Relaxed structures from a DFT study of RuO4 adsorbed on Al-terminated RuAl(100) precovered with 6.5 CH3 per nm²

They can include metastable forms and reference structures, such as a clean host or a free molecule. Learned potentials proposed many of the starting structures, and made any amorphous part.

A slab (Al48C7H21O4Ru37), relaxed in rev-vdW-DF2 with the first 48 atoms held:
117
Lattice="10.7907 0 0 -4.1503 9.9606 0 0 0 25" pbc="T T F"
Al 0 0 6
Al 4.15 0.83 6
Al 8.3 1.66 6
Al 1.66 2.49 6
Al 5.81 3.32 6
Al -0.83 4.15 6
Al 3.32 4.98 6
Al 7.471 5.81 6
Al 0.83 6.64 6
Al 4.98 7.471 6
Al -1.66 8.3 6
Al 2.49 9.131 6
Ru 2.075 0.415 7.496
Ru 6.225 1.245 7.496
Ru -0.415 2.075 7.496
Ru 3.735 2.905 7.496
Ru 7.886 3.735 7.496
Ru 1.245 4.565 7.496
Ru 5.395 5.395 7.496
Ru -1.245 6.225 7.496
Ru 2.905 7.056 7.496
Ru 7.055 7.886 7.496
Ru 0.415 8.716 7.496
Ru 4.565 9.546 7.496
Al 0 0 8.993
Al 4.15 0.83 8.993
Al 8.3 1.66 8.993
Al 1.66 2.49 8.993
Al 5.81 3.32 8.993
Al -0.83 4.15 8.993
Al 3.32 4.98 8.993
Al 7.471 5.81 8.993
Al 0.83 6.64 8.993
Al 4.98 7.471 8.993
Al -1.66 8.3 8.993
Al 2.49 9.131 8.993
Ru 2.075 0.415 10.489
Ru 6.225 1.245 10.489
Ru -0.415 2.075 10.489
Ru 3.735 2.905 10.489
Ru 7.886 3.735 10.489
Ru 1.245 4.565 10.489
Ru 5.395 5.395 10.489
Ru -1.245 6.225 10.489
Ru 2.905 7.056 10.489
Ru 7.055 7.886 10.489
Ru 0.415 8.716 10.489
Ru 4.565 9.546 10.489
Al 4.158 0.834 11.93
Al 2.52 9.086 11.919
Al 10.773 0.014 12.025
Al 8.295 1.692 11.991
Al 1.563 2.534 11.975
Al 5.829 3.26 12.005
Al 3.351 4.933 11.964
Al 7.489 5.791 12.017
Al 0.783 6.672 11.974
Al 5.038 7.465 11.998
Al -1.63 8.331 11.98
Al -0.863 4.173 12.061
Ru 3.653 2.847 13.425
Ru 2.936 6.981 13.4
Ru 0.496 8.839 13.44
Ru 2.087 0.52 13.454
Ru 6.242 1.091 13.459
Ru 1.266 4.654 13.502
Ru 5.442 5.291 13.526
Ru 7.148 7.896 13.524
Ru 4.535 9.543 13.487
Ru -0.533 2.076 13.596
Ru -1.263 6.316 13.585
Ru 7.839 3.714 13.656
Al 5.129 7.384 14.783
Al 1.428 2.646 14.873
Al 5.66 3.083 14.901
Al 0.833 6.761 14.885
Al -1.529 8.503 14.934
Al 3.366 4.957 14.986
Al -4.087 9.953 15.004
O 7.286 0.242 15.147
Al -0.799 4.29 15.072
Al 7.472 5.812 15.133
Al 8.363 1.807 15.328
Al 2.971 8.309 15.449
Al 3.237 1.267 15.722
Ru 1.106 9.808 15.739
O 4.906 1.88 16.102
O 1.418 7.811 16.257
O -0.82 9.512 16.325
C 4.363 7.973 16.878
C 1.873 2.329 16.963
C -0.397 4.703 17.008
C 3.718 4.881 16.967
C -3.858 9.631 16.988
H 0.688 4.835 17.146
C 7.4 5.861 17.134
H 5.32 7.463 17.052
H 0.836 2.044 17.183
H 4.585 5.501 17.215
H 6.837 8.564 17.219
C 8.218 1.946 17.318
H 2.024 3.369 17.253
H 3.987 3.866 17.294
H -0.855 5.665 17.277
H 4.508 8.992 17.264
H -2.845 9.891 17.311
H 7.796 4.918 17.54
H 3.646 7.435 17.518
H 10.381 0.214 17.638
H 7.604 2.812 17.61
H 2.881 5.232 17.597
H 6.392 5.964 17.561
H -2.776 6.672 17.56
H 7.716 1.052 17.724
H 2.463 1.75 17.705
H 9.186 2.052 17.829
H -0.732 3.966 17.752

A slab (Al48C7H21O4Ru37), relaxed in rev-vdW-DF2 with the first 48 atoms held:
117
Lattice="10.7907 0 0 -4.1503 9.9606 0 0 0 25" pbc="T T F"
Al 0 0 6
Al 4.15 0.83 6
Al 8.3 1.66 6
Al 1.66 2.49 6
Al 5.81 3.32 6
Al -0.83 4.15 6
Al 3.32 4.98 6
Al 7.471 5.81 6
Al 0.83 6.64 6
Al 4.98 7.471 6
Al -1.66 8.3 6
Al 2.49 9.131 6
Ru 2.075 0.415 7.496
Ru 6.225 1.245 7.496
Ru -0.415 2.075 7.496
Ru 3.735 2.905 7.496
Ru 7.886 3.735 7.496
Ru 1.245 4.565 7.496
Ru 5.395 5.395 7.496
Ru -1.245 6.225 7.496
Ru 2.905 7.056 7.496
Ru 7.055 7.886 7.496
Ru 0.415 8.716 7.496
Ru 4.565 9.546 7.496
Al 0 0 8.993
Al 4.15 0.83 8.993
Al 8.3 1.66 8.993
Al 1.66 2.49 8.993
Al 5.81 3.32 8.993
Al -0.83 4.15 8.993
Al 3.32 4.98 8.993
Al 7.471 5.81 8.993
Al 0.83 6.64 8.993
Al 4.98 7.471 8.993
Al -1.66 8.3 8.993
Al 2.49 9.131 8.993
Ru 2.075 0.415 10.489
Ru 6.225 1.245 10.489
Ru -0.415 2.075 10.489
Ru 3.735 2.905 10.489
Ru 7.886 3.735 10.489
Ru 1.245 4.565 10.489
Ru 5.395 5.395 10.489
Ru -1.245 6.225 10.489
Ru 2.905 7.056 10.489
Ru 7.055 7.886 10.489
Ru 0.415 8.716 10.489
Ru 4.565 9.546 10.489
Al 4.136 0.823 11.936
Al 3.35 4.944 11.947
Al 2.514 9.144 11.947
Al 10.696 0.011 12.018
Al 8.263 1.661 12.018
Al 1.618 2.523 11.986
Al 5.842 3.303 11.983
Al -0.869 4.155 12.033
Al 7.513 5.789 12.025
Al 0.817 6.661 11.957
Al 5.027 7.482 11.996
Al -1.631 8.294 11.964
Ru 2.009 0.441 13.413
Ru 2.946 7.046 13.408
Ru 0.501 8.801 13.434
Ru 6.162 1.223 13.484
Ru 3.754 2.829 13.459
Ru 1.228 4.619 13.477
Ru 5.484 5.311 13.522
Ru 7.132 7.911 13.501
Ru -0.548 2.085 13.592
Ru -1.199 6.277 13.561
Ru 4.45 9.545 13.586
Ru 7.851 3.685 13.684
Al 3.339 4.978 14.643
Al 1.502 2.599 14.794
Al 5.194 7.328 14.814
Al 0.871 6.729 14.902
Al -1.563 8.395 14.893
Al -4.141 9.957 15.002
Al -0.787 4.236 15.103
Al 7.583 5.869 15.098
O 4.895 1.748 15.248
Al 8.268 1.654 15.331
Al 5.8 3.442 15.315
Al 3.196 1.006 15.507
O 3.237 9.916 15.56
Al 3.067 8.123 15.658
Ru 1.125 9.647 15.674
O 1.463 7.712 16.347
O -0.828 9.348 16.299
C 2.299 2.312 16.856
C -0.212 4.585 17.016
C 4.48 7.436 16.96
C 6.683 9.822 17.008
H 1.258 2.585 17.091
H 2.934 3.167 17.114
H 0.888 4.625 17.077
C 7.74 6.125 17.091
H 5.564 7.48 17.117
C 8.245 2.068 17.292
C 5.443 3.736 17.27
H -0.558 5.581 17.331
H 4.135 6.447 17.299
H -2.353 6.955 17.309
H -3.448 9.005 17.346
H 4.551 4.363 17.442
H 5.686 9.643 17.426
H 0.403 0.78 17.487
H 8.131 3.132 17.528
H 2.499 1.514 17.599
H 8.168 5.232 17.564
H 6.811 6.334 17.634
H 4.105 8.188 17.685
H 7.413 1.523 17.768
H 9.177 1.724 17.763
H 5.259 2.767 17.761
H -0.56 3.871 17.778
H 6.265 4.226 17.801

A slab (Al48C7H21O4Ru37), relaxed in rev-vdW-DF2 with the first 48 atoms held:
117
Lattice="10.7907 0 0 -4.1503 9.9606 0 0 0 30" pbc="T T F"
Al 0 0 6
Al 4.15 0.83 6
Al 8.3 1.66 6
Al 1.66 2.49 6
Al 5.81 3.32 6
Al -0.83 4.15 6
Al 3.32 4.98 6
Al 7.471 5.81 6
Al 0.83 6.64 6
Al 4.98 7.471 6
Al -1.66 8.3 6
Al 2.49 9.131 6
Ru 2.075 0.415 7.496
Ru 6.225 1.245 7.496
Ru -0.415 2.075 7.496
Ru 3.735 2.905 7.496
Ru 7.886 3.735 7.496
Ru 1.245 4.565 7.496
Ru 5.395 5.395 7.496
Ru -1.245 6.225 7.496
Ru 2.905 7.056 7.496
Ru 7.055 7.886 7.496
Ru 0.415 8.716 7.496
Ru 4.565 9.546 7.496
Al 0 0 8.993
Al 4.15 0.83 8.993
Al 8.3 1.66 8.993
Al 1.66 2.49 8.993
Al 5.81 3.32 8.993
Al -0.83 4.15 8.993
Al 3.32 4.98 8.993
Al 7.471 5.81 8.993
Al 0.83 6.64 8.993
Al 4.98 7.471 8.993
Al -1.66 8.3 8.993
Al 2.49 9.131 8.993
Ru 2.075 0.415 10.489
Ru 6.225 1.245 10.489
Ru -0.415 2.075 10.489
Ru 3.735 2.905 10.489
Ru 7.886 3.735 10.489
Ru 1.245 4.565 10.489
Ru 5.395 5.395 10.489
Ru -1.245 6.225 10.489
Ru 2.905 7.056 10.489
Ru 7.055 7.886 10.489
Ru 0.415 8.716 10.489
Ru 4.565 9.546 10.489
Al 4.157 0.837 11.992
Al 8.295 1.665 11.985
Al 1.651 2.501 11.996
Al 5.791 3.334 11.98
Al -0.814 4.155 11.969
Al 3.335 4.971 12.01
Al 7.465 5.802 11.994
Al 0.839 6.633 12.005
Al 4.966 7.472 11.997
Al -1.673 8.308 11.967
Al 2.49 9.115 11.968
Al -4.135 9.952 11.967
Ru 2.112 0.459 13.518
Ru 6.23 1.248 13.497
Ru -0.431 2.065 13.493
Ru 3.687 2.88 13.541
Ru 7.887 3.73 13.496
Ru 1.291 4.579 13.544
Ru 5.397 5.45 13.548
Ru -1.247 6.233 13.495
Ru 2.908 7.008 13.546
Ru 7.027 7.836 13.521
Ru 0.406 8.711 13.491
Ru 4.568 9.566 13.484
Al 5.786 3.337 14.733
Al -0.81 4.155 14.737
Al -1.684 8.315 14.745
Al 2.493 9.112 14.73
Al -4.126 9.945 14.733
Al 4.193 0.818 15.074
Al 8.287 1.667 15.067
Al 1.603 2.489 15.082
Al 3.361 4.951 15.102
Al 7.496 5.775 15.078
Al 0.814 6.647 15.077
Al 4.958 7.533 15.082
C 1.296 2.311 17.048
C 4.995 7.963 17.037
C 4.365 0.67 17.057
C 8.199 1.712 17.06
C 3.504 4.818 17.089
C 7.662 5.647 17.062
C 0.65 6.755 17.063
H 5.478 8.943 17.21
H 0.8 1.351 17.286
H 1.033 9.943 17.336
H 7.553 2.535 17.411
H 0.627 3.107 17.424
H 4.141 3.959 17.367
H 8.501 4.995 17.364
H -0.098 7.512 17.358
H 3.449 0.284 17.535
H 7.788 0.779 17.48
H 4.592 1.639 17.535
H 9.188 1.863 17.525
H 6.751 5.224 17.52
H 3.957 5.715 17.533
H 0.331 5.801 17.518
H 7.838 6.626 17.538
H 1.6 7.035 17.548
H 3.977 8.047 17.459
H 2.216 2.353 17.647
H 2.53 4.666 17.574
H 5.538 7.228 17.647
O -0.71 4.103 19.473
O -0.411 1.43 20.148
Ru -0.652 2.997 20.775
O 8.671 3.046 21.632
O 0.632 3.403 21.812

A slab (Al48C7H21Ru36), relaxed in rev-vdW-DF2 with the first 48 atoms held:
112
Lattice="10.7907 0 0 -4.1503 9.9606 0 0 0 25" pbc="T T F"
Al 0 0 6
Al 4.15 0.83 6
Al 8.3 1.66 6
Al 1.66 2.49 6
Al 5.81 3.32 6
Al -0.83 4.15 6
Al 3.32 4.98 6
Al 7.471 5.81 6
Al 0.83 6.64 6
Al 4.98 7.471 6
Al -1.66 8.3 6
Al 2.49 9.131 6
Ru 2.075 0.415 7.496
Ru 6.225 1.245 7.496
Ru -0.415 2.075 7.496
Ru 3.735 2.905 7.496
Ru 7.886 3.735 7.496
Ru 1.245 4.565 7.496
Ru 5.395 5.395 7.496
Ru -1.245 6.225 7.496
Ru 2.905 7.056 7.496
Ru 7.055 7.886 7.496
Ru 0.415 8.716 7.496
Ru 4.565 9.546 7.496
Al 0 0 8.993
Al 4.15 0.83 8.993
Al 8.3 1.66 8.993
Al 1.66 2.49 8.993
Al 5.81 3.32 8.993
Al -0.83 4.15 8.993
Al 3.32 4.98 8.993
Al 7.471 5.81 8.993
Al 0.83 6.64 8.993
Al 4.98 7.471 8.993
Al -1.66 8.3 8.993
Al 2.49 9.131 8.993
Ru 2.075 0.415 10.489
Ru 6.225 1.245 10.489
Ru -0.415 2.075 10.489
Ru 3.735 2.905 10.489
Ru 7.886 3.735 10.489
Ru 1.245 4.565 10.489
Ru 5.395 5.395 10.489
Ru -1.245 6.225 10.489
Ru 2.905 7.056 10.489
Ru 7.055 7.886 10.489
Ru 0.415 8.716 10.489
Ru 4.565 9.546 10.489
Al 10.769 0.016 12.006
Al 4.146 0.841 11.967
Al 8.319 1.688 12.011
Al 1.638 2.479 11.999
Al 5.828 3.309 11.976
Al -0.809 4.13 12.011
Al 3.313 4.987 11.979
Al 7.464 5.806 11.986
Al 0.812 6.615 11.972
Al 4.979 7.493 11.966
Al -1.65 8.293 11.967
Al 2.505 9.127 11.978
Ru 2.038 0.417 13.506
Ru 6.259 1.206 13.51
Ru 3.708 2.946 13.502
Ru 1.279 4.514 13.541
Ru 5.388 5.394 13.484
Ru -1.29 6.177 13.534
Ru 2.894 7.052 13.479
Ru 7.065 7.893 13.487
Ru 0.444 8.72 13.488
Ru 4.543 9.608 13.547
Ru -0.414 2.067 13.608
Ru 7.931 3.769 13.55
Al 4.144 0.85 14.725
Al 5.821 3.306 14.726
Al 0.815 6.61 14.728
Al 4.972 7.497 14.711
Al -1.639 8.295 14.744
Al 8.279 1.717 15.111
Al 1.687 2.446 15.098
Al -0.765 4.151 15.113
Al 3.335 5.033 15.072
Al 7.407 5.833 15.082
Al 2.499 9.082 15.073
Al 6.607 9.929 15.092
C 2.193 2.162 17.023
C 7.899 1.893 17.069
C -0.54 4.384 17.087
C 3.504 5.235 17.055
C 7.158 5.998 17.059
C 2.276 8.87 17.05
C 6.575 9.664 17.076
H 2.226 1.082 17.239
H 3.201 2.57 17.204
H 6.825 1.722 17.257
H 0.386 4.95 17.295
H 3.767 6.274 17.318
H 6.221 6.527 17.3
H 1.833 7.885 17.286
H 8.137 2.907 17.423
H -3.318 9.134 17.438
H 5.705 9.052 17.374
H 4.297 4.593 17.474
H -1.371 4.94 17.542
H 7.972 6.568 17.538
H 1.6 9.633 17.471
H -0.132 0.651 17.63
H -0.453 3.426 17.622
H 2.576 4.993 17.595
H 7.104 5.018 17.563
H 3.222 8.938 17.613
H 8.448 1.184 17.706
H 1.527 2.62 17.77
